Relaxed surfaces of Sr2TeF2 (I4/mmm)

Miller indices refer to the conventional cell with roughly a = 4.2 Å, c = 13.3 Å. A slab's termination, or an adsorbate's site, needn't be the most stable one. Unless it was free, the lattice is the bulk crystal's, which may come from another functional.

A (103) slab (10 F, 10 Sr and 5 Te atoms), relaxed in r2SCAN:
25
Lattice="4.1609 0 0 -2.0805 9.0764 0 0 0 28.9945" pbc="T T F"
F 2.08 2.233 7.745
Te 2.08 6.258 8.444
Sr 0 8.904 8.411
Sr 0 3.345 8.58
F 0 0.894 9.183
F 0 8.609 10.788
Sr 0 6.16 11.272
Te 2.08 3.331 11.434
Sr 0 0.516 11.692
F 2.08 7.168 12.249
F 0 5.739 13.746
Sr 0 3.332 14.319
Te 2.08 0.493 14.497
Sr 2.08 6.73 14.675
F 2.08 4.323 15.248
F 0 2.894 16.746
Sr 0 0.469 17.303
Te 0 6.73 17.56
Sr 2.08 3.902 17.722
F 2.08 1.452 18.206
F 0 0.092 19.811
Sr 2.08 6.717 20.415
Sr 2.08 1.157 20.584
Te 0 3.804 20.551
F 0 7.828 21.249

A (001) slab (8 F, 8 Sr and 4 Te atoms), relaxed in r2SCAN:
20
Lattice="5.8844 0 0 0 5.8844 0 0 0 28.5797" pbc="T T F"
Te 0 0 8.095
Sr 2.942 0 9.657
Sr 0 2.942 9.657
F 1.547 1.547 11.003
F 4.337 1.547 11.003
F 1.547 4.337 11.003
F 4.337 4.337 11.003
Sr 0 0 12.204
Sr 2.942 2.942 12.505
Te 2.942 0 14.29
Te 0 2.942 14.29
Sr 0 0 16.075
Sr 2.942 2.942 16.376
F 1.395 1.395 17.576
F 4.489 1.395 17.576
F 1.395 4.489 17.576
F 4.489 4.489 17.576
Sr 2.942 0 18.923
Sr 0 2.942 18.923
Te 2.942 2.942 20.485

A (102) slab (12 F, 12 Sr and 6 Te atoms), relaxed in r2SCAN:
30
Lattice="4.1609 0 0 0 15.5871 0 0 0 25.6508" pbc="T T F"
Sr 0 6.692 7.897
F 2.08 7.852 8.234
Te 2.08 4.24 8.421
F 2.08 0.357 8.528
Sr 0 1.594 9.169
Sr 2.08 13.758 9.641
Te 0 11.191 10.089
F 0 7.183 10.197
F 0 14.942 10.215
Sr 2.08 8.453 10.704
Sr 0 4.901 11.296
F 2.08 6.147 11.898
Te 2.08 2.205 12.011
F 2.08 13.95 12.017
Sr 0 15.12 12.747
Sr 2.08 11.63 12.904
Te 0 8.958 13.64
F 0 12.8 13.633
F 0 5.015 13.753
Sr 2.08 6.261 14.355
Sr 0 2.71 14.947
F 2.08 11.808 15.436
F 2.08 3.979 15.454
Te 2.08 15.559 15.562
Sr 0 12.992 16.01
Sr 2.08 9.568 16.482
F 0 10.806 17.122
Te 0 6.922 17.23
F 0 3.311 17.417
Sr 2.08 4.471 17.754

A (101) slab (16 F, 16 Sr and 8 Te atoms), relaxed in r2SCAN:
40
Lattice="7.2169 0 0 2.399 7.9686 0 0 0 31.2715" pbc="T T F"
Te 7.028 0.042 7.919
F 4.859 5.006 8.701
F 3.467 1.173 8.828
Sr 6.455 6.849 8.951
Sr 5.286 2.644 9.097
Sr 3.006 5.71 10.198
Sr 1.641 1.576 10.318
F 3.488 3.296 10.64
F 4.802 7.26 10.732
Te 7.267 4.391 11.26
Te 5.94 0.427 11.88
F 3.602 5.467 12.627
F 2.368 1.456 12.702
Sr 4.208 3.096 13.004
Sr 5.453 7.07 13.084
Sr 8.991 6.004 14.208
Sr 7.76 1.994 14.275
F 2.395 3.631 14.607
F 3.609 7.606 14.678
Te 6.061 4.691 15.432
Te 4.774 0.738 15.839
F 2.408 5.792 16.594
F 1.223 1.798 16.665
Sr 3.075 3.435 16.996
Sr 4.243 7.394 17.063
Sr 7.781 6.327 18.187
Sr 6.627 2.332 18.267
F 1.25 3.972 18.57
F 2.416 7.93 18.645
Te 4.895 5.002 19.391
Te 3.568 1.037 20.011
F 8.432 6.137 20.539
F 7.347 2.133 20.631
Sr 1.977 3.853 20.954
Sr 3.011 7.687 21.074
Sr 5.549 2.785 22.175
Sr 6.78 6.549 22.32
F 7.368 4.256 22.444
F 5.976 0.423 22.57
Te 3.807 5.387 23.352
